Relaxed structures: R-3m LaSb5O12(10-14) on F-43m CuI(110)

1 cell of LaSb5O12(10-14) on 3 of CuI(110), with [1-210] along [1-1-2]; the film is strained by +3.3% and +0.6% in the plane and −1.4% along its normal. The learned potential PET-MAD placed the film on the substrate, for up to three pairs of terminations. DFT then relaxed up to 6 Å on each side of the interface, with the rest of the substrate held and the rest of the film rigid, and the same atoms of each slab alone.

The interface (27 Cu, 27 I, 6 La, 72 O and 30 Sb atoms), relaxed in r2SCAN+rVV10:
162
Lattice="4.2321 5.9851 0 -8.4643 5.9851 0 0 0 53.76" pbc="T T F"
I -6.365 7.417 6.829
I -2.132 7.417 6.829
I 2.1 7.417 6.829
Cu -0.018 0.667 8.02
Cu -4.25 6.653 8.02
Cu -0.018 6.653 8.02
Cu -2.094 2.717 9.011
Cu -6.327 8.703 9.011
Cu -2.094 8.703 9.011
I -4.219 4.346 9.143
I 0.013 4.346 9.143
I -4.219 10.332 9.143
Cu -4.226 5.941 11.145
Cu 0.006 5.941 11.145
Cu -4.226 11.926 11.145
I -6.344 7.434 11.267
I -2.112 7.434 11.267
I 2.12 7.434 11.267
Cu -2.116 2.993 13.341
Cu 2.116 2.993 13.341
I -4.232 4.489 13.341
I 0 4.489 13.341
Cu -2.116 8.978 13.341
I -4.232 10.474 13.341
Cu 0 0 15.457
I -2.116 1.496 15.457
Cu -4.232 5.985 15.457
Cu 0 5.985 15.457
I -6.348 7.481 15.457
I -2.116 7.481 15.457
Cu -2.116 2.993 17.573
Cu 2.116 2.993 17.573
I -4.232 4.489 17.573
I 0 4.489 17.573
Cu -2.116 8.978 17.573
I -4.232 10.474 17.573
I -6.374 7.441 19.645
Cu 4.184 5.94 19.74
Cu -4.204 6.022 19.654
Cu 0.042 5.991 19.724
I -2.07 7.491 19.657
I -2.099 1.553 19.767
Cu -2.045 9.152 21.649
I -4.133 4.606 21.759
I -4.303 10.394 21.79
Cu -2.049 3.134 21.922
I 0.119 4.533 21.894
Cu -6.366 8.771 21.902
I -6.335 6.93 23.664
I -1.753 7.938 23.895
I -2.065 1.808 24.252
Cu -0.673 3.996 24.5
Cu -4.128 7.661 24.527
O 1.129 3.567 25.069
Sb 2.78 4.405 25.675
Cu 1.127 1.844 25.907
Sb -1.907 5.404 26.185
O -3.625 6.311 26.205
O -4.719 8.748 26.21
O -6.451 6.481 26.825
O 0.011 2.399 27.447
O 1.954 4.841 27.45
O -0.853 6.503 27.423
O -2.522 4.106 27.544
Sb -4.812 7.215 27.522
La 1.865 7.538 27.688
O -0.373 8.88 28.486
O -3.215 7.916 28.606
Sb 1.038 3.487 28.736
O -4.791 5.746 28.858
O -5.796 8.325 28.873
Sb -1.392 7.33 29.163
Sb -3.491 4.326 29.281
Sb -3.755 11.251 29.547
O 3.092 6.455 29.571
O 0.436 6.646 29.722
O -2.214 2.871 29.807
O -2.272 5.733 29.946
O -7.034 6.346 30.886
La -4.445 7.288 30.906
O -1.863 8.169 30.91
O -4.477 9.995 30.897
O -4.346 4.491 31.049
Sb 1.878 7.228 30.953
O 1.88 2.745 31.89
O -0.866 1.871 32.091
O 1.777 5.622 32.094
O 0.719 8.068 32.299
Sb -0.915 9.212 32.319
Sb -7.533 7.156 32.626
Sb -5.414 10.147 32.627
Sb -1.451 5.096 32.932
O -3.085 6.243 32.953
O -5.733 6.455 33.16
O -4.139 8.69 33.159
O -4.251 11.569 33.367
O -2.147 3.82 34.278
O -0.467 6.177 34.278
Sb -4.243 7.073 34.322
La 2.108 7.071 34.321
O 0.444 1.989 34.363
O 2.129 4.341 34.366
O -0.005 8.567 35.282
O -4.34 5.459 35.485
O -2.752 7.693 35.482
Sb 1.432 3.064 35.711
O -5.398 7.905 35.69
Sb -3.067 3.999 36.018
Sb -0.954 6.993 36.017
O 3.494 6.08 36.345
Sb -3.337 10.918 36.323
O -1.792 2.542 36.55
O 0.846 6.292 36.552
O -1.904 5.421 36.758
O -6.585 6.014 37.669
La -4.009 6.908 37.712
Sb 2.336 6.91 37.713
O -4.033 9.642 37.669
O -3.988 4.178 37.757
O -1.441 7.811 37.754
O -6.123 8.404 38.673
O -0.405 1.545 38.873
O 2.238 5.295 38.876
O 1.181 7.742 39.081
Sb -0.453 8.886 39.102
Sb -7.071 6.83 39.408
Sb -4.953 9.821 39.409
Sb -0.99 4.77 39.715
O -2.623 5.917 39.736
O -5.272 6.128 39.943
O -3.678 8.364 39.941
O -3.79 11.243 40.149
O -1.759 3.523 41.045
O 0.88 1.689 41.135
O -0.02 5.845 41.094
La 2.593 6.731 41.149
Sb -3.795 6.75 41.077
O 2.592 4.024 41.157
O 0.379 8.272 42.111
O -3.925 5.181 42.276
O -2.322 7.378 42.263
Sb 1.848 2.762 42.477
O -5.013 7.538 42.463
Sb -2.665 3.724 42.801
Sb -0.5 6.657 42.834
O 3.906 5.81 43.219
O -1.41 2.27 43.279
O 1.292 5.999 43.42
Sb -2.98 10.541 43.498
O -1.518 5.141 43.567
La -3.59 6.822 44.324
O -3.624 3.964 44.551
Sb 2.769 6.757 44.587
O -1.074 7.483 44.578
O -3.637 9.044 44.558
O -6.299 5.622 45.022
O 0.117 1.632 45.398
O 3.111 5.093 45.669
Sb -0.062 8.629 45.834
O 1.528 7.538 45.888
Sb -7.257 6.51 46.538
O -4.609 11.306 46.874

The strained slab of R-3m LaSb5O12(10-14) alone (6 La, 72 O and 30 Sb atoms), relaxed in r2SCAN+rVV10:
108
Lattice="4.2321 5.9851 0 -8.4643 5.9851 0 0 0 35.84" pbc="T T F"
O 0.423 3.343 6.913
Sb -1.903 5.461 8.181
O -3.515 6.521 8.248
Sb 1.464 2.861 8.321
O -5.013 9.062 8.466
O -6.451 6.959 8.643
O -2.534 4.094 9.498
O -0.852 6.563 9.451
Sb -4.72 7.402 9.486
O 1.449 4.485 9.609
O -0.023 2.342 9.757
La 1.813 7.477 9.75
O -0.377 8.895 10.48
O -4.778 5.81 10.737
O -3.206 8.046 10.682
O -5.85 8.25 11.043
Sb 0.934 3.397 11.194
Sb -3.519 4.368 11.226
Sb -1.405 7.364 11.184
O 3.021 6.407 11.579
Sb -3.776 11.259 11.556
O -2.245 2.877 11.797
O 0.419 6.665 11.751
O -2.294 5.751 11.921
O -7.082 6.37 12.902
La -4.477 7.288 12.89
O -4.489 10.017 12.912
O -4.402 4.51 12.996
Sb 1.862 7.256 12.977
O -1.853 8.154 12.957
O 1.873 2.771 13.908
O -0.873 1.897 14.108
O 1.77 5.648 14.111
O 0.712 8.094 14.316
Sb -0.922 9.238 14.336
Sb -7.54 7.182 14.643
Sb -5.421 10.173 14.644
Sb -1.458 5.122 14.949
O -3.092 6.269 14.97
O -5.74 6.481 15.177
O -4.146 8.716 15.176
O -4.258 11.595 15.384
O -2.154 3.846 16.295
O -0.474 6.203 16.295
Sb -4.25 7.099 16.339
La 2.101 7.097 16.338
O 0.437 2.015 16.38
O 2.122 4.367 16.383
O -0.012 8.593 17.299
O -4.348 5.484 17.502
O -2.759 7.719 17.499
Sb 1.425 3.09 17.728
O -5.405 7.931 17.707
Sb -3.074 4.024 18.035
Sb -0.961 7.019 18.034
Sb -3.344 10.944 18.341
O 3.487 6.106 18.362
O -1.799 2.568 18.567
O 0.839 6.317 18.569
O -1.911 5.446 18.775
O -6.592 6.04 19.686
La -4.016 6.934 19.729
Sb 2.329 6.936 19.73
O -4.04 9.668 19.686
O -3.995 4.203 19.775
O -1.448 7.837 19.771
O -6.13 8.43 20.69
O -0.412 1.571 20.89
O 2.231 5.321 20.893
O 1.174 7.767 21.099
Sb -0.46 8.912 21.119
Sb -7.078 6.855 21.425
Sb -4.96 9.847 21.426
Sb -0.997 4.796 21.732
O -2.63 5.942 21.753
O -5.279 6.154 21.96
O -3.685 8.39 21.958
O -3.797 11.268 22.166
O -1.766 3.549 23.062
O -0.027 5.871 23.111
Sb -3.802 6.776 23.094
O 0.873 1.714 23.152
O 2.585 4.049 23.174
La 2.586 6.757 23.166
O 0.372 8.298 24.129
O -3.932 5.207 24.293
O -2.329 7.404 24.28
Sb 1.841 2.788 24.495
O -5.02 7.564 24.48
Sb -2.672 3.75 24.819
Sb -0.507 6.682 24.851
O 3.899 5.835 25.236
O -1.417 2.295 25.296
O 1.285 6.025 25.437
Sb -2.987 10.567 25.515
O -1.525 5.167 25.584
La -3.597 6.848 26.341
O -3.631 3.99 26.568
Sb 2.762 6.783 26.604
O -1.081 7.509 26.596
O -3.644 9.07 26.575
O -6.306 5.648 27.039
O 0.11 1.658 27.415
O 3.104 5.118 27.687
O 1.521 7.564 27.905
Sb -0.069 8.654 27.851
Sb -7.264 6.536 28.555
O -4.616 11.332 28.892
